Relaxed surfaces of AgAlGe2Cs4Se8 (C2)

Miller indices refer to the conventional cell with roughly a = 10.7 Å, b = 8.4 Å, c = 13.6 Å, beta = 128.7°. A slab's termination, or an adsorbate's site, needn't be the most stable one. Unless it was free, the lattice is the bulk crystal's, which may come from another functional.

A (110) slab (2 Ag, 2 Al, 8 Cs, 4 Ge and 16 Se atoms), relaxed in r2SCAN+rVV10 with the first 8 atoms held:
32
Lattice="6.7923 0 0 -0.1013 11.8663 0 0 0 28.0255" pbc="T T F"
Se 0.768 1.566 12.729
Se 4.489 7.873 12.878
Cs 1.038 7.51 13.712
Cs 2.497 10.561 13.919
Cs 4.077 1.734 14.148
Cs 6.108 4.535 14.106
Se 2.794 4.909 15.13
Se 5.922 10.55 15.114
Cs 4.084 1.424 8.111
Cs 1.218 7.306 8.434
Se 0.702 1.555 9.145
Se 4.577 8.004 9.085
Ag 4.338 5.944 10.84
Ge 1.44 3.09 10.923
Se 3.752 3.418 10.927
Se 0.302 5.088 10.857
Se 0.702 9.765 10.927
Al 6.782 0.153 10.962
Ge 5.135 9.163 11.026
Se 4.342 11.452 11.042
Se 2.755 8.512 16.812
Al 5.113 9.075 16.847
Ge 3.489 6.216 16.941
Se 5.867 6.791 16.914
Ge 0.032 0.103 16.954
Se 5.941 2.249 17.048
Ag 1.831 3.131 16.987
Se 2.343 0.421 17.084
Se 5.848 10.463 18.683
Se 2.819 5.11 18.87
Cs 6.215 4.531 19.615
Cs 2.426 10.16 19.809

A (110) slab (3 Ag, 3 Al, 12 Cs, 6 Ge and 24 Se atoms), relaxed in r2SCAN+rVV10 with the first 20 atoms held:
48
Lattice="6.7923 0 0 -0.1013 11.8663 0 0 0 33.9419" pbc="T T F"
Cs 1.038 7.51 13.712
Cs 2.497 10.561 13.919
Cs 4.077 1.734 14.148
Cs 6.108 4.535 14.106
Se 2.794 4.909 15.13
Se 5.922 10.55 15.114
Se 5.845 6.835 16.839
Al 5.066 9.112 16.849
Ge 0.069 0.084 16.908
Se 6.018 2.251 16.945
Ge 3.496 6.204 16.929
Se 2.735 8.507 16.9
Se 2.379 0.383 16.982
Ag 1.882 3.088 17.032
Se 5.855 10.506 18.645
Se 2.886 4.947 18.794
Cs 6.228 4.584 19.629
Cs 0.894 7.635 19.835
Cs 4.505 1.609 20.023
Cs 2.372 10.675 20.065
Cs 4.067 1.434 8.058
Cs 1.323 7.303 8.406
Se 4.689 8.049 8.894
Se 0.687 1.614 9.107
Ag 4.446 5.918 10.619
Al 6.787 0.186 10.914
Ge 1.451 3.121 10.89
Se 3.765 3.415 10.893
Se 0.356 5.145 10.873
Ge 5.177 9.184 10.87
Se 0.74 9.809 10.874
Se 4.353 11.458 10.977
Se 4.482 7.838 12.64
Se 0.747 1.606 12.693
Se 4.347 7.665 21.065
Se 1.162 1.923 21.51
Se 1.194 5.623 22.629
Ag -0.044 11.788 22.626
Se 4.339 3.908 22.764
Al 3.538 6.165 22.758
Ge 5.099 8.984 22.98
Se 4.16 11.115 23.024
Se 0.62 9.256 23.11
Ge 1.974 3.412 23.155
Se 4.213 7.474 24.659
Cs 5.014 1.711 25.435
Se 1.606 2.963 25.379
Cs 0.794 6.75 25.805

A (001) slab (4 Ag, 4 Al, 16 Cs, 8 Ge and 32 Se atoms), relaxed in r2SCAN+rVV10 with the first 40 atoms held:
64
Lattice="5.1891 6.6004 0 -8.3955 6.6004 0 0 0 37.6533" pbc="T T F"
Se -2.549 5.495 12.988
Se 4.244 5.495 12.988
Cs 0.818 4.418 13.508
Al -3.405 7.686 13.508
Al 3.388 7.686 13.508
Cs -0.785 11.019 13.508
Se -5.736 8.001 14.028
Se 1.056 8.001 14.028
Se -1.023 2.087 15.554
Se -2.626 8.687 15.554
Ge -4.975 9.047 16.079
Ge 1.817 9.047 16.079
Cs -0.64 5.585 16.335
Cs -2.243 12.186 16.335
Se -3.982 4.676 16.379
Se 2.811 4.676 16.379
Se -5.677 8.01 18.037
Se 1.115 8.01 18.037
Cs -0.76 0.657 18.827
Ag -4.986 3.92 18.827
Ag 1.806 3.92 18.827
Cs -2.363 7.258 18.827
Se -0.85 4.214 19.616
Se -2.453 10.815 19.616
Se -4.489 5.075 21.274
Se 2.303 5.075 21.274
Cs -4.394 8.537 21.319
Cs 2.398 8.537 21.319
Ge -0.007 5.142 21.574
Ge -1.61 11.742 21.574
Se -7.703 7.339 22.099
Se -0.911 7.339 22.099
Se -0.844 4.155 23.625
Se -2.447 10.755 23.625
Al -1.7 6.346 24.145
Cs -5.873 9.679 24.145
Cs 0.92 9.679 24.145
Al -3.303 12.947 24.145
Se -4.032 6.661 24.665
Se 2.76 6.661 24.665
Cs -0.855 3.153 8.106
Se -3.279 5.67 8.772
Se -3.329 12.632 8.791
Ag -5.843 5.911 8.87
Cs -5.55 10.2 10.121
Se 0.121 5.974 10.192
Cs 0.686 9.381 10.508
Ge -2.102 6.357 10.745
Ge 0.064 0.095 11.06
Se -6.049 6.942 11.252
Se -2.66 8.639 11.399
Se -1.102 2.165 11.479
Se -0.817 7.28 26.174
Se -7.743 7.295 26.255
Se -3.403 10.201 26.402
Ge -3.103 7.925 26.594
Ge 3.492 7.299 26.908
Cs 0.584 4.121 27.146
Se -2.593 2.768 27.462
Cs -5.543 4.855 27.532
Ag -4.453 10.158 28.783
Se 3.103 5.993 28.881
Se -3.704 7.587 28.862
Cs 0.085 7.754 29.548
